Relaxed crystal structures

Ni3GeO5 (P-31m), relaxed in r2SCAN+U:
{"group": "P-31m", "cell": {"a": 5.153, "c": 9.87}, "sites": [["Ni", "6k", 0.3435, 0, 0.1224], ["Ge", "2e", 0, 0, 0.3265], ["O", "1a", 0, 0, 0], ["O", "2c", "1/3", "2/3", 0], ["O", "6k", 0.6949, 0, 0.2426], ["O", "1b", 0, 0, 0.5]]}

NiGe2O5 (R3), relaxed in r2SCAN+U:
{"group": "R3", "cell": {"a": 4.962, "c": 26.651}, "sites": [["Ni", "3a", 0, 0, 0.0368], ["Ni", "3a", 0, 0, 0.2806], ["Ge", "3a", 0, 0, 0.3782], ["Ge", "3a", 0, 0, 0.6285], ["Ge", "3a", 0, 0, 0.7684], ["Ge", "3a", 0, 0, 0.897], ["O", "3a", 0, 0, 0.8325], ["O", "9b", 0.3541, 0.9865, -0.0008], ["O", "9b", 0.6521, 0.9848, 0.0817], ["O", "9b", 0.687, 0.0415, 0.9175]]}

Ni4O3(O2) (R-3m), relaxed in r2SCAN+U:
{"group": "R-3m", "cell": {"a": 3.005, "c": 31.927}, "sites": [["Ni", "6c", 0, 0, 0.3706], ["Ni", "6c", 0, 0, 0.1125], ["O", "3a", 0, 0, 0], ["O", "6c", 0, 0, 0.7413], ["O", "6c", 0, 0, 0.4771]]}

NiO (P-3m1), relaxed in r2SCAN+U:
{"group": "P-3m1", "cell": {"a": 2.996, "c": 10.395}, "sites": [["Ni", "1a", 0, 0, 0], ["Ni", "2d", "1/3", "2/3", 0.2695], ["Ni", "1b", 0, 0, 0.5], ["O", "2c", 0, 0, 0.1677], ["O", "2d", "1/3", "2/3", 0.6146]]}

NiGeO3 (C2/m), relaxed in r2SCAN+U:
{"group": "C2/m", "cell": {"a": 12.509, "b": 3.022, "c": 5.793, "beta": 102.38}, "sites": [["Ge", "4i", 0.0966, 0, 0.8006], ["Ni", "4i", 0.3409, 0, 0.6756], ["O", "4i", 0.1597, 0, 0.0948], ["O", "4i", 0.4848, 0, 0.2504], ["O", "4i", 0.8293, 0, 0.4237]]}

NiGeO3 (Pnma), relaxed in r2SCAN+U:
{"group": "Pnma", "cell": {"a": 5.796, "b": 3.023, "c": 12.188}, "sites": [["Ni", "4c", 0.1339, 0.75, 0.0907], ["Ge", "4c", 0.6269, 0.25, 0.1527], ["O", "4c", 0.3632, 0.25, 0.0882], ["O", "4c", 0.6368, 0.75, 0.2344], ["O", "4c", 0.8876, 0.25, 0.0802]]}

Ni3GeO5 (C2/m), relaxed in r2SCAN+U:
{"group": "C2/m", "cell": {"a": 20.962, "b": 2.983, "c": 5.835, "beta": 97.97}, "sites": [["Ni", "4i", 0.7993, 0, 0.3936], ["Ni", "4i", 0.8007, 0, 0.909], ["Ni", "4i", 0.4035, 0, 0.7009], ["Ge", "4i", 0.9434, 0, 0.2218], ["O", "4i", 0.2966, 0, 0.1526], ["O", "4i", 0.3045, 0, 0.65], ["O", "4i", 0.9018, 0, 0.4595], ["O", "4i", 0.9023, 0, 0.942], ["O", "4i", 0.4923, 0, 0.2466]]}

NiGeO3 (C2/c), relaxed in r2SCAN+U:
{"group": "C2/c", "cell": {"a": 9.569, "b": 8.861, "c": 5.147, "beta": 100.62}, "sites": [["Ni", "4e", 0, 0.9099, 0.25], ["Ni", "4e", 0, 0.2674, 0.25], ["Ge", "8f", 0.3018, 0.0955, 0.2115], ["O", "8f", 0.116, 0.0915, 0.1312], ["O", "8f", 0.3821, 0.2474, 0.3839], ["O", "8f", 0.3621, 0.0701, 0.9027]]}

NiGeO3 (Pbca), relaxed in r2SCAN+U:
{"group": "Pbca", "cell": {"a": 18.778, "b": 8.894, "c": 5.329}, "sites": [["Ni", "8c", 0.3775, 0.6594, 0.8488], ["Ni", "8c", 0.378, 0.4908, 0.3367], ["Ge", "8c", 0.2706, 0.3461, 0.0399], ["Ge", "8c", 0.4711, 0.34, 0.8025], ["O", "8c", 0.1781, 0.3414, 0.0187], ["O", "8c", 0.3122, 0.5184, 0.0365], ["O", "8c", 0.3066, 0.2097, 0.8363], ["O", "8c", 0.5643, 0.3365, 0.8149], ["O", "8c", 0.4311, 0.4922, 0.6655], ["O", "8c", 0.443, 0.1779, 0.6245]]}
